Relaxed structures from a DFT study of one NH3 molecule in hydrogenated amorphous silicon, with 10% H (modelled as H12Si108)

They can include metastable forms, forms that only their symmetry keeps from distorting, and reference structures, such as a clean host or a free molecule. Many lattices were held, and may come from another functional. Learned potentials proposed many of the starting structures, and made any amorphous part.

A cell of the film with one added NH3 (15 H, 1 N and 108 Si atoms), relaxed in r2SCAN+rVV10:
124
Lattice="13.5812 -0.2064 0.2481 -0.2071 13.0532 -0.1402 0.2477 -0.1381 13.3765" pbc="T T T"
Si 1.194 11.119 0.069
Si 12.309 0.325 0.326
Si 2.147 7.119 0.655
Si 8.407 11.291 0.657
H 5.825 4.247 0.911
H 10.549 5.287 0.912
Si 4.77 9.786 0.874
H 2.268 3.37 1.081
Si 3.266 11.596 1.161
Si 4.055 0.797 1.357
Si 10.478 12.123 1.406
Si 0.133 1.042 1.861
Si 2.209 2.168 1.972
Si 7.676 8.249 1.996
Si 11.774 8.54 2.008
Si 8.23 1.999 2.145
Si 3.845 7.972 2.081
Si 6.729 10.479 2.073
Si 0.247 11.798 2.121
Si 6.024 4.659 2.348
Si 0.36 7.56 2.277
Si 10.204 5.28 2.379
Si 5.989 1.218 2.732
Si 5.808 6.906 2.812
Si 11.743 10.749 2.811
Si 9.834 7.553 2.906
Si 9.972 0.709 3.003
Si 8.247 4.184 2.961
Si 2.17 11.112 3.172
Si 12.059 1.816 3.468
Si 2.118 8.774 3.466
Si 6.281 12.212 3.614
Si 11.889 4.164 3.689
Si 5.052 3.121 3.892
Si 0.104 5.855 3.868
Si 2.724 3.021 4.097
Si 8.421 12.579 4.383
Si 2.346 5.332 4.472
Si 11.532 11.496 5.025
Si 9.589 8.343 5.079
Si 2.747 12.198 5.122
Si 5.891 6.495 5.152
Si 8.672 4.614 5.256
Si 9.32 10.672 5.397
Si 12.21 0.734 5.517
Si 5.039 11.861 5.551
Si 2.388 1.374 5.764
Si 10.786 3.931 5.751
Si 2.499 8.615 5.787
Si 5.522 4.226 5.975
Si 8.054 6.764 5.986
Si 12.933 6.676 6.113
Si 8.372 0.978 6.317
Si 11.541 8.456 6.41
Si 4.644 7.932 6.495
Si 12.882 10.421 6.52
Si 1.688 10.704 6.544
Si 10.525 1.794 6.624
Si 7.509 3.16 6.615
Si 5.692 9.941 6.678
Si 0.291 1.608 6.771
Si 2.049 5.251 6.834
Si 1.166 7.394 7.203
Si 7.903 10.394 7.274
Si 12.018 4.989 7.374
Si 0.326 3.865 7.556
Si 4.995 12.798 7.729
Si 3.494 1.262 7.804
Si 4.108 4.795 7.805
Si 8.066 12.568 8.009
Si 7.498 6.804 8.29
Si 12.165 11.509 8.471
Si 5.102 6.782 8.585
Si 10.816 8.243 8.626
Si 4.653 10.661 8.669
Si 8.508 3.283 8.77
Si 2.31 10.797 8.825
Si 8.551 8.796 8.88
Si 10.424 1.83 8.955
Si 10.11 12.515 9.012
Si 13.564 0.387 9.153
Si 4.294 2.95 9.174
Si 0.954 8.805 9.159
Si 11.129 6.039 9.287
Si 2.211 0.185 9.461
Si 6.681 0.407 9.533
Si 8.897 5.411 9.564
Si 12.359 9.554 9.719
Si 6.53 2.689 9.764
Si 0.2 3.987 9.896
Si 12.255 2.038 10.371
H 0.375 12.457 10.723
Si 5.702 10.421 10.791
Si 3.172 1.846 10.979
H 8.489 5.544 11.003
Si 12.759 5.724 10.973
Si 4.665 6.848 11.004
Si 1.024 7.438 11.046
Si 8.015 9.666 10.969
Si 9.629 11.465 11.033
H 6.522 3.093 11.19
H 5.895 6.131 11.482
Si 6.047 12.623 11.495
H 8.596 3.474 11.558
Si 1.805 3.658 11.562
Si 11.641 10.319 11.77
Si 2.663 5.875 11.858
Si 4.4 8.973 12.062
H 12.163 5.283 12.269
Si 13.444 11.71 12.259
Si 8.221 12.758 12.384
Si 4.801 1.183 12.548
H 11.366 7.297 12.46
N 8.537 3.374 12.581
Si 11.531 1.972 12.659
H 5.657 2.393 12.745
H 0.915 3.454 12.749
Si 2.031 8.863 12.668
H 7.549 3.515 12.832
H 9.068 4.152 12.993
Si 11.078 8.561 13.192
Si 8.73 8.927 13.175
Si 9.252 1.764 13.3
H 12.001 3.248 13.281

A cell of the film with one added NH3 (15 H, 1 N and 108 Si atoms), relaxed in r2SCAN+rVV10:
124
Lattice="13.5812 -0.2064 0.2481 -0.2071 13.0532 -0.1402 0.2477 -0.1381 13.3765" pbc="T T T"
Si 1.168 11.16 0.083
Si 12.262 0.365 0.29
Si 8.394 11.345 0.605
Si 2.163 7.154 0.685
Si 4.768 9.8 0.866
H 5.847 4.25 1.029
H 10.418 5.143 0.977
H 2.267 3.383 1.081
Si 3.25 11.596 1.18
Si 4.046 0.791 1.33
Si 10.467 12.133 1.371
Si 0.093 1.072 1.834
Si 8.188 2.087 1.921
Si 2.194 2.164 1.949
Si 7.681 8.273 2.006
Si 11.759 8.528 2.021
Si 6.735 10.51 2.032
Si 3.87 7.993 2.112
Si 0.214 11.831 2.124
Si 0.351 7.552 2.307
Si 10.141 5.24 2.448
Si 6.027 4.682 2.46
Si 5.993 1.254 2.663
Si 11.718 10.75 2.785
Si 9.911 0.768 2.877
Si 5.832 6.936 2.898
Si 9.822 7.521 2.917
Si 8.216 4.116 3.1
Si 2.134 11.126 3.179
Si 12.008 1.821 3.449
Si 2.112 8.784 3.474
Si 6.266 12.244 3.556
Si 11.858 4.162 3.734
Si 5.043 3.099 3.928
Si 0.091 5.838 3.905
Si 2.711 2.999 4.089
Si 8.416 12.592 4.304
Si 2.347 5.315 4.472
Si 11.527 11.458 5.005
Si 9.583 8.262 5.106
Si 2.745 12.192 5.127
Si 5.929 6.455 5.25
Si 9.315 10.623 5.309
Si 12.185 0.7 5.485
Si 8.622 4.451 5.454
Si 5.053 11.878 5.512
Si 2.362 1.362 5.76
Si 10.783 3.867 5.8
Si 2.505 8.583 5.796
Si 5.504 4.158 6.051
Si 8.092 6.647 6.125
Si 12.907 6.626 6.168
Si 8.365 0.88 6.319
Si 11.53 8.42 6.439
Si 4.658 7.921 6.527
Si 12.888 10.376 6.494
Si 1.697 10.68 6.538
Si 10.503 1.727 6.628
Si 5.688 9.943 6.647
Si 0.263 1.579 6.754
Si 2.049 5.228 6.835
Si 7.413 3.018 6.859
Si 1.166 7.368 7.213
Si 7.928 10.224 7.189
Si 11.994 4.922 7.429
Si 0.334 3.833 7.564
Si 5.304 -0.128 7.792
Si 3.482 1.256 7.789
Si 4.086 4.789 7.861
Si 8.127 12.354 7.937
Si 7.552 6.621 8.471
Si 12.209 11.439 8.463
Si 5.125 6.774 8.623
Si 4.705 10.787 8.617
Si 10.826 8.18 8.662
Si 2.345 10.803 8.807
Si 8.542 8.705 8.89
Si 10.435 1.718 8.95
Si 10.158 12.414 8.96
Si 13.56 0.35 9.136
Si 8.148 2.453 9.106
Si 4.181 2.92 9.223
Si 1.008 8.789 9.168
Si 2.204 0.161 9.442
Si 6.889 0.501 9.37
Si 11.152 5.975 9.361
H 5.663 2.786 9.46
Si 12.392 9.5 9.735
Si 0.217 3.961 9.902
Si 9.002 5.647 10.209
Si 12.267 1.999 10.363
Si 5.73 10.54 10.746
H 0.386 12.44 10.711
H 6.184 4.683 10.897
Si 8.015 9.688 10.943
Si 3.093 1.808 11.013
Si 12.825 5.717 10.998
Si 4.629 7.037 10.997
Si 9.656 11.452 11.012
Si 8.347 3.568 11.129
Si 1.07 7.438 11.064
H 8.887 6.666 11.311
Si 6.162 12.763 11.355
H 5.949 6.579 11.546
Si 1.809 3.674 11.597
N 6.637 4.16 11.655
Si 11.658 10.304 11.771
H 6.013 3.37 11.921
Si 2.72 5.899 11.9
Si 4.335 9.151 12.034
H 12.251 5.294 12.308
Si 13.428 11.738 12.254
Si 8.504 -0.208 12.468
Si 4.774 1.117 12.492
H 6.668 4.787 12.467
H 11.344 7.286 12.472
Si 11.488 2.024 12.617
Si 2 8.902 12.697
H 5.547 2.363 12.79
H 0.906 3.548 12.784
Si 9.131 2.046 12.925
H 12.038 3.277 13.214
Si 11.069 8.557 13.199
Si 8.719 8.96 13.159

A cell of the film with one added NH3 (15 H, 1 N and 108 Si atoms), relaxed in r2SCAN+rVV10:
124
Lattice="13.5812 -0.2064 0.2481 -0.2071 13.0532 -0.1402 0.2477 -0.1381 13.3765" pbc="T T T"
Si 1.293 11.131 0.102
N 8.097 5.744 0.195
Si 12.376 0.327 0.376
Si 2.266 7.137 0.707
Si 8.495 11.33 0.667
Si 4.884 9.824 0.896
H 5.948 4.251 0.98
H 2.275 3.406 1.103
H 10.621 5.113 1.088
Si 3.38 11.652 1.142
Si 4.168 0.872 1.277
Si 10.562 12.123 1.441
Si 0.183 1.053 1.93
Si 8.291 2.1 1.883
Si 2.265 2.171 1.947
Si 7.779 8.256 2.026
Si 3.971 8.005 2.114
Si 11.856 8.539 2.076
Si 6.844 10.503 2.102
Si 0.329 11.804 2.152
Si 0.454 7.563 2.326
Si 6.125 4.691 2.402
Si 10.241 5.233 2.531
Si 6.092 1.276 2.653
Si 9.997 0.792 2.901
Si 5.922 6.935 2.876
Si 11.826 10.761 2.862
Si 9.919 7.524 2.953
Si 8.294 4.112 3.124
Si 2.279 11.138 3.16
Si 2.23 8.795 3.484
Si 12.082 1.819 3.554
Si 6.37 12.283 3.577
Si 5.093 3.134 3.841
Si 11.935 4.164 3.825
Si 0.179 5.848 3.92
Si 2.781 3.009 4.074
Si 8.512 12.638 4.354
Si 2.438 5.329 4.464
Si 9.674 8.294 5.126
Si 11.602 11.507 5.079
Si 2.835 12.184 5.13
Si 5.994 6.491 5.209
Si 9.396 10.655 5.361
Si 8.68 4.473 5.495
Si 5.137 11.861 5.507
Si 12.187 0.762 5.643
Si 2.456 1.36 5.743
Si 2.614 8.614 5.81
Si 10.847 3.918 5.892
Si 5.53 4.197 5.925
Si 8.151 6.685 6.085
Si 13.019 6.668 6.166
Si 8.448 0.927 6.372
Si 4.764 7.936 6.548
Si 11.623 8.445 6.465
Si 12.961 10.418 6.558
Si 1.776 10.696 6.558
Si 5.815 9.951 6.663
Si 0.377 1.588 6.799
Si 7.357 3.007 6.777
Si 2.132 5.25 6.821
Si 10.524 1.843 6.851
Si 1.272 7.395 7.219
Si 8.039 10.286 7.271
Si 12.129 4.98 7.453
Si 0.442 3.847 7.579
Si 5.114 12.793 7.677
Si 3.593 1.248 7.77
Si 4.195 4.829 7.793
Si 8.244 12.442 8.001
Si 7.667 6.594 8.414
Si 12.287 11.497 8.53
Si 5.255 6.756 8.637
Si 10.926 8.2 8.686
Si 4.774 10.671 8.658
Si 2.438 10.771 8.825
Si 0.158 0.553 8.934
Si 8.639 8.674 8.916
Si 7.255 2.622 9.108
Si 10.246 12.526 9.099
Si 10.574 1.861 9.238
Si 4.195 2.967 9.163
Si 1.079 8.789 9.188
Si 6.847 0.394 9.402
Si 11.28 6.008 9.374
Si 2.371 0.146 9.473
H 5.825 3.223 9.592
Si 12.477 9.527 9.762
Si 0.378 3.994 9.914
Si 9.115 5.421 9.998
Si 12.539 1.978 10.454
Si 8.96 3.113 10.591
Si 5.831 10.476 10.784
H 0.474 12.463 10.771
Si 3.293 1.804 11.016
Si 12.929 5.716 11.031
Si 4.802 6.888 11.046
Si 8.119 9.635 10.975
Si 1.175 7.436 11.084
Si 9.755 11.396 11.061
H 8.876 6.31 11.171
Si 6.251 12.699 11.423
H 6.041 6.188 11.529
Si 1.977 3.671 11.582
Si 11.767 10.286 11.816
Si 2.822 5.892 11.916
Si 4.52 9.033 12.079
H 12.356 5.27 12.335
Si 13.536 11.722 12.307
Si 8.405 12.782 12.363
Si 5.036 1.27 12.478
H 5.877 2.514 12.499
H 11.441 7.266 12.552
Si 11.66 1.979 12.672
H 1.054 3.46 12.741
Si 2.153 8.877 12.705
Si 9.284 1.967 12.83
H 7.573 5.943 12.992
H 9.2 5.966 13.149
Si 8.82 8.963 13.214
H 12.153 3.238 13.305
Si 11.169 8.555 13.255
H 8.375 4.591 13.446

A cell of the film with one added NH3 (15 H, 1 N and 108 Si atoms), relaxed in r2SCAN+rVV10:
124
Lattice="13.5812 -0.2064 0.2481 -0.2071 13.0532 -0.1402 0.2477 -0.1381 13.3765" pbc="T T T"
Si 1.121 11.176 0.058
Si 12.212 0.389 0.333
Si 8.337 11.357 0.61
Si 2.097 7.19 0.695
Si 4.713 9.862 0.848
H 5.847 4.383 0.878
H 12.789 5.112 0.883
H 2.152 3.396 1.024
H 12.942 3.491 0.988
H 10.306 5.236 0.983
Si 3.213 11.687 1.096
Si 4.015 0.897 1.226
H 0.537 4.667 1.349
Si 10.393 12.181 1.392
N 13.107 4.359 1.497
Si 8.126 2.151 1.83
Si 2.115 2.182 1.903
Si 7.619 8.329 2.008
Si 11.684 8.6 2.049
Si 6.671 10.561 2.038
Si 13.597 0.883 2.149
Si 3.812 8.056 2.089
Si 0.159 11.841 2.109
Si 5.964 4.757 2.326
Si 0.289 7.644 2.34
Si 10.046 5.301 2.461
Si 5.932 1.324 2.602
Si 5.769 6.992 2.846
Si 11.649 10.822 2.823
Si 9.827 0.845 2.859
Si 9.749 7.583 2.931
Si 8.117 4.167 3.066
Si 2.114 11.191 3.12
Si 11.916 1.873 3.523
Si 2.078 8.857 3.462
Si 6.203 12.327 3.531
Si 11.82 4.234 3.668
Si 4.925 3.192 3.768
Si 2.611 3.065 4.017
Si 13.559 5.74 4.201
Si 8.347 12.673 4.303
Si 2.248 5.384 4.424
Si 11.429 11.557 5.042
Si 9.501 8.33 5.113
Si 2.665 12.232 5.09
Si 5.845 6.537 5.184
Si 9.227 10.694 5.325
Si 8.514 4.514 5.442
Si 4.968 11.897 5.459
Si 12.009 0.814 5.604
Si 2.288 1.413 5.684
Si 10.694 3.974 5.773
Si 2.447 8.658 5.785
Si 5.363 4.243 5.862
Si 7.993 6.714 6.088
Si 12.835 6.725 6.2
Si 8.283 0.967 6.317
Si 4.598 7.974 6.517
Si 11.444 8.502 6.453
Si 12.791 10.465 6.518
Si 1.607 10.742 6.521
Si 5.648 9.989 6.616
Si 0.208 1.639 6.745
Si 7.183 3.04 6.71
Si 10.344 1.922 6.786
Si 1.953 5.292 6.783
Si 1.113 7.442 7.206
Si 7.868 10.329 7.234
Si 11.9 5.01 7.423
Si 0.241 3.901 7.526
Si 4.945 12.827 7.628
Si 3.429 1.289 7.705
Si 4.026 4.869 7.739
Si 8.074 12.488 7.953
Si 7.498 6.626 8.429
Si 12.118 11.537 8.489
Si 5.084 6.791 8.608
Si 4.606 10.705 8.611
Si 10.747 8.244 8.672
Si 2.274 10.815 8.787
Si 8.462 8.72 8.886
Si 7.09 2.662 9.043
Si 10.077 12.573 9.049
Si 13.581 0.382 9.118
Si 4.062 2.999 9.095
Si 10.398 1.91 9.169
Si 0.915 8.838 9.167
Si 2.212 0.187 9.414
Si 6.673 0.436 9.354
Si 11.067 6.048 9.367
H 5.68 3.29 9.534
Si 12.308 9.572 9.733
Si 0.201 4.029 9.86
Si 8.916 5.465 10.074
Si 12.368 2.001 10.373
Si 8.784 3.136 10.544
Si 5.654 10.506 10.739
H 0.315 12.52 10.729
Si 3.163 1.836 10.935
Si 7.949 9.677 10.944
Si 12.76 5.754 10.979
Si 4.637 6.915 11.021
Si 9.583 11.444 11.014
Si 1.003 7.474 11.056
H 8.656 6.232 11.336
Si 6.074 12.727 11.37
Si 1.845 3.697 11.48
H 5.874 6.228 11.52
Si 11.598 10.345 11.782
Si 2.649 5.929 11.886
Si 4.343 9.065 12.036
H 12.181 5.311 12.282
Si 13.371 11.781 12.264
Si 4.876 1.308 12.429
Si 8.424 -0.242 12.455
H 5.722 2.548 12.453
H 11.325 7.326 12.507
Si 11.43 1.964 12.556
H 0.937 3.391 12.619
Si 1.977 8.915 12.676
Si 9.069 1.994 12.769
H 11.84 3.293 13.081
Si 11.016 8.6 13.215
Si 8.664 8.973 13.167

A cell of the film (12 H and 108 Si atoms), relaxed in r2SCAN+rVV10:
120
Lattice="13.5812 -0.2064 0.2481 -0.2071 13.0532 -0.1402 0.2477 -0.1381 13.3765" pbc="T T T"
Si 1.192 11.123 0.06
Si 12.299 0.325 0.272
Si 2.139 7.122 0.66
Si 8.419 11.189 0.663
H 5.806 4.238 0.915
H 10.56 5.307 0.899
Si 4.761 9.788 0.868
H 2.255 3.401 1.093
Si 3.259 11.601 1.157
Si 4.021 0.808 1.342
Si 10.479 12.106 1.367
Si 0.112 1.065 1.817
Si 2.187 2.187 1.967
Si 7.662 8.219 1.999
Si 11.766 8.55 2.009
Si 8.073 2.098 2.124
Si 3.834 7.983 2.086
Si 6.716 10.45 2.078
Si 0.245 11.824 2.106
Si 5.984 4.66 2.343
Si 0.356 7.573 2.283
Si 10.205 5.294 2.354
Si 5.912 1.215 2.755
Si 5.787 6.9 2.83
Si 11.748 10.765 2.8
Si 9.936 0.78 2.865
Si 9.829 7.556 2.91
Si 8.229 4.254 2.968
Si 2.166 11.14 3.174
Si 12.033 1.85 3.413
Si 2.107 8.798 3.467
Si 6.26 12.207 3.597
Si 11.878 4.192 3.682
Si 5.02 3.14 3.907
Si 0.104 5.867 3.874
Si 2.696 3.022 4.105
Si 8.405 12.623 4.312
Si 2.343 5.335 4.495
Si 11.538 11.511 5.008
Si 9.58 8.351 5.078
Si 2.754 12.217 5.133
Si 5.887 6.494 5.169
Si 8.666 4.627 5.261
Si 9.319 10.699 5.346
Si 12.208 0.751 5.465
Si 5.045 11.875 5.563
Si 10.784 3.946 5.746
Si 2.405 1.393 5.795
Si 2.497 8.62 5.786
Si 5.513 4.227 5.992
Si 8.05 6.771 6.01
Si 12.93 6.682 6.119
Si 8.375 0.989 6.279
Si 11.539 8.468 6.406
Si 4.64 7.937 6.503
Si 12.882 10.432 6.51
Si 1.691 10.711 6.539
Si 10.531 1.8 6.597
Si 7.507 3.164 6.609
Si 5.692 9.946 6.676
Si 0.285 1.617 6.751
Si 2.059 5.245 6.865
Si 1.171 7.394 7.206
Si 7.911 10.397 7.24
Si 12.01 4.996 7.379
Si 0.316 3.868 7.556
Si 5.01 12.817 7.747
Si 3.529 1.309 7.84
Si 4.124 4.783 7.846
Si 8.071 12.57 7.976
Si 7.508 6.786 8.322
Si 12.165 11.509 8.467
Si 5.107 6.79 8.595
Si 10.818 8.239 8.621
Si 8.513 3.281 8.745
Si 4.661 10.674 8.669
Si 2.316 10.81 8.818
Si 10.415 1.826 8.928
Si 8.553 8.796 8.862
Si 10.106 12.508 9.001
Si 13.56 0.391 9.135
Si 0.965 8.811 9.157
Si 4.374 2.962 9.26
Si 11.115 6.037 9.296
Si 2.211 0.202 9.453
Si 6.716 0.413 9.54
Si 8.896 5.375 9.618
Si 12.366 9.547 9.707
Si 6.629 2.688 9.887
Si 0.196 3.987 9.898
Si 12.241 2.045 10.345
H 0.383 12.413 10.685
Si 5.704 10.416 10.794
Si 3.161 1.837 10.991
Si 12.76 5.729 10.969
Si 4.667 6.844 11.012
Si 1.026 7.438 11.04
Si 8.016 9.642 10.96
Si 9.637 11.435 11.021
H 8.508 5.404 11.063
H 6.829 3.038 11.32
H 5.896 6.134 11.492
Si 6.058 12.618 11.5
Si 1.8 3.656 11.566
Si 11.643 10.292 11.763
Si 2.661 5.874 11.862
Si 4.393 8.971 12.06
Si 13.448 11.694 12.229
H 12.181 5.283 12.269
Si 8.234 12.661 12.419
Si 4.803 1.187 12.543
H 11.417 7.272 12.468
Si 11.492 2.012 12.634
H 5.629 2.414 12.714
H 0.9 3.454 12.747
Si 2.024 8.86 12.668
Si 11.083 8.53 13.185
Si 8.727 8.845 13.16
H 11.961 3.263 13.293
Si 9.333 1.53 13.478

A cell of the film with one added NH3 (15 H, 1 N and 108 Si atoms), relaxed in r2SCAN+rVV10:
124
Lattice="13.2892 -0.4095 0.0703 -0.408 13.0607 -0.1195 0.0644 -0.1199 13.4596" pbc="T T T"
Si 0.988 12.928 -0.035
Si 10.593 8.289 0.409
Si 4.315 8.392 0.398
Si 9.875 10.543 0.352
Si 4.507 11.791 0.449
Si 6.628 12.692 0.479
Si 3.571 0.569 0.839
Si 8.911 6.641 0.787
Si 7.575 10.561 0.777
Si 9.89 2.287 0.941
Si 1.245 3.324 0.852
Si 4.284 6.118 0.989
Si 7.537 1.929 1.182
Si 10.262 4.611 1.434
Si 12.674 4.783 1.378
Si 0.41 1.27 1.673
Si 1.464 9.922 1.919
Si 3.839 10.106 1.957
Si 11.428 1.001 2.208
Si 10.728 11.695 2.215
Si 11.561 8.287 2.508
Si 7.917 7.365 2.835
Si 12.598 10.342 2.848
Si 6.377 3.143 3.029
Si 2.131 4.02 2.965
Si 3.221 6.077 3.034
Si 12.893 6.432 3.033
Si 7.403 9.787 2.975
Si 1.676 7.847 3.09
Si 3.742 0.536 3.182
Si 1.509 0.526 3.722
Si 4.07 2.786 3.662
Si 10.188 4.267 3.789
Si 5.23 10.057 3.849
Si 6.823 5.438 3.866
Si 9.141 11.226 3.925
Si 11.55 2.382 4.139
Si 9.859 7.816 4.055
Si 0.435 3.499 4.641
Si 4.257 12.051 4.642
Si 11.277 6.099 4.682
Si 0.013 11.832 4.67
Si 4.794 6.205 4.812
Si 7.332 2.168 5.018
H 2.97 11.377 5.047
Si 8.813 0.181 5.239
Si 8.341 4.284 5.241
Si 2.221 8.417 5.3
Si 4.685 8.446 5.497
Si 9.881 9.619 5.502
Si 1.421 1.69 5.771
Si 10.87 1.106 5.974
Si 3.624 2.909 6.017
Si 0.852 10.149 6.007
Si -0.044 4.957 6.413
Si 12.751 -0.247 6.546
Si 3.579 5.224 6.607
Si 1.643 6.549 6.588
Si 5.44 -0.195 6.838
Si 5.724 2.083 6.806
Si 7.983 10.035 6.816
Si 11.27 5.666 6.932
Si 11.912 9.381 6.864
Si 7.283 12.29 6.951
Si 8.996 5.177 7.333
Si 6.24 8.565 7.42
H 1.356 3.524 7.957
N 0.418 3.945 8.005
Si 1.746 10.979 7.968
Si 10.415 1.759 8.172
H 13.031 2.777 8.246
Si 11.949 7.471 8.202
Si 11.732 11.256 8.225
H 0.926 12.19 8.283
Si 7.434 6.671 8.419
Si 3.886 11.767 8.435
Si 9.451 10.86 8.456
Si 0.884 7.384 8.618
H 0.402 4.564 8.828
Si 9.11 -0.038 8.872
Si 6.748 2.701 8.879
Si 8.958 3.445 8.918
H 11.689 1.732 8.98
Si 3.9 5.38 8.959
Si 5.267 9.964 9.061
H 3.021 4.234 9.361
Si 6.115 4.913 9.372
Si 1.595 9.318 9.618
H 0.824 6.296 9.657
H 3.333 2.424 9.988
H 11.196 5.324 10.031
Si 10.958 6.8 10.211
Si 8.728 7.448 10.324
Si 8.905 9.793 10.417
Si 3.714 9.072 10.486
Si 2.934 12.556 10.537
Si 12.286 11.252 10.56
H 0.837 1.497 10.767
Si 3.83 6.818 10.896
Si 6.688 10.451 10.868
Si 6.226 1.66 10.955
Si 3.923 1.689 11.146
Si 1.109 0.093 11.217
Si 9.395 0.051 11.208
Si 9.081 3.719 11.322
Si 0.061 9.755 11.331
Si 5.797 5.703 11.522
Si 6.788 12.705 11.611
Si 10.241 11.234 11.673
H 11.85 2.037 11.847
H 9.702 4.993 11.784
H 0.381 5.274 11.766
Si 10.374 1.952 12.105
Si 12.111 7.525 12.132
Si 3.45 10.8 12.051
Si 7.575 6.998 12.361
Si 7.174 3.037 12.641
Si 6.395 9.036 12.768
H 0.724 3.395 12.935
Si 0.297 6.274 12.888
Si 2.664 6.788 12.949
Si 1.369 10.494 13.141
Si 5.224 4.216 13.223
Si 3.525 2.57 13.286

A cell of the film with one added NH3 (15 H, 1 N and 108 Si atoms), relaxed in r2SCAN+rVV10:
124
Lattice="13.2892 -0.4095 0.0703 -0.408 13.0607 -0.1195 0.0644 -0.1199 13.4596" pbc="T T T"
Si 0.992 12.911 -0.02
Si 4.322 8.39 0.405
Si 9.924 10.47 0.4
Si 4.545 11.818 0.411
Si 6.687 12.654 0.505
Si 10.677 8.225 0.555
Si 1.215 3.296 0.762
Si 8.958 6.599 0.845
Si 7.619 10.506 0.798
Si 3.569 0.565 0.854
Si 9.901 2.266 1.014
Si 4.316 6.114 1.018
Si 7.552 1.896 1.224
Si 12.756 4.728 1.284
Si 10.324 4.591 1.516
Si 0.424 1.265 1.69
Si 1.54 10.012 1.899
Si 3.903 10.149 1.932
Si 11.439 0.935 2.227
Si 10.765 11.634 2.245
Si 11.702 8.153 2.66
Si -0.042 6.796 2.794
Si 2.192 3.963 2.863
Si 8.03 7.304 2.927
Si 12.642 10.293 2.905
Si 1.912 7.949 2.971
Si 7.475 9.729 2.994
Si 6.409 3.114 3.062
Si 3.285 6.037 3.061
Si 3.733 0.535 3.206
Si 4.108 2.778 3.663
Si 1.501 0.623 3.791
Si 5.302 10.059 3.824
Si 10.151 4.174 3.869
Si 6.837 5.409 3.904
Si 9.174 11.181 3.948
Si 11.559 2.324 4.137
Si 9.993 7.687 4.186
Si 0.438 3.589 4.5
Si 4.296 12.035 4.627
Si 0.06 11.867 4.688
Si 0.047 5.838 4.895
Si 4.828 6.2 4.861
H 3.02 11.333 5.013
Si 7.307 2.117 5.064
Si 11.109 5.861 5.106
Si 2.343 8.508 5.238
Si 8.814 0.131 5.273
Si 8.28 4.239 5.329
Si 4.751 8.472 5.473
Si 9.909 9.581 5.525
Si 1.355 1.875 5.819
Si 10.875 1.068 5.971
Si 3.61 2.941 6.016
Si 0.894 10.15 5.987
Si 1.619 6.617 6.381
Si 12.772 -0.247 6.562
Si 3.513 5.245 6.612
Si 5.027 12.821 6.734
Si 5.673 2.04 6.83
Si 8.006 9.99 6.849
Si 11.946 9.355 6.858
Si 7.29 12.247 6.999
Si 10.911 5.638 7.318
Si 6.214 8.575 7.442
Si 8.692 5.19 7.477
H 11.741 4.452 7.731
Si 1.745 10.876 8
Si 10.291 1.784 8.118
Si 11.76 11.217 8.244
Si 11.861 7.494 8.281
Si 3.859 11.737 8.445
H 0.89 12.053 8.355
Si 7.207 6.658 8.545
Si 0.772 7.225 8.476
Si 9.482 10.804 8.48
H 12.656 1.331 8.764
H 12.334 2.96 8.796
Si 9.162 -0.091 8.919
Si 6.646 2.636 8.932
N 11.955 2.034 9.038
Si 8.819 3.414 8.973
Si 3.738 5.343 8.996
Si 5.25 9.957 9.086
H 2.79 4.247 9.366
Si 5.946 4.837 9.443
H 0.753 6.053 9.407
Si 1.573 9.127 9.567
H 3.409 2.424 9.981
H 11.867 1.998 10.065
H 11.174 5.353 10.127
Si 10.914 6.823 10.303
Si 8.664 7.411 10.367
Si 8.892 9.753 10.443
Si 3.695 9.023 10.481
Si 2.917 12.543 10.525
Si 12.305 11.195 10.575
H 0.819 1.463 10.769
Si 3.84 6.781 10.927
Si 6.686 10.422 10.891
Si 6.221 1.586 11.011
Si 1.103 0.064 11.234
Si 3.928 1.656 11.151
Si 9.456 -0.008 11.251
Si 0.096 9.692 11.316
Si 9.03 3.673 11.364
H 0.436 5.301 11.63
Si 5.783 5.646 11.592
Si 6.841 12.662 11.639
Si 10.274 11.148 11.71
H 9.67 4.943 11.807
H 11.817 2.066 11.925
Si 3.463 10.795 12.025
Si 10.332 1.927 12.184
Si 12.114 7.523 12.198
Si 7.575 6.951 12.424
Si 7.141 2.992 12.69
H 0.661 3.207 12.833
Si 0.323 6.239 12.801
Si 6.409 9.002 12.788
Si 2.68 6.766 12.977
Si 1.397 10.486 13.115
Si 3.488 2.55 13.26
Si 5.196 4.176 13.284
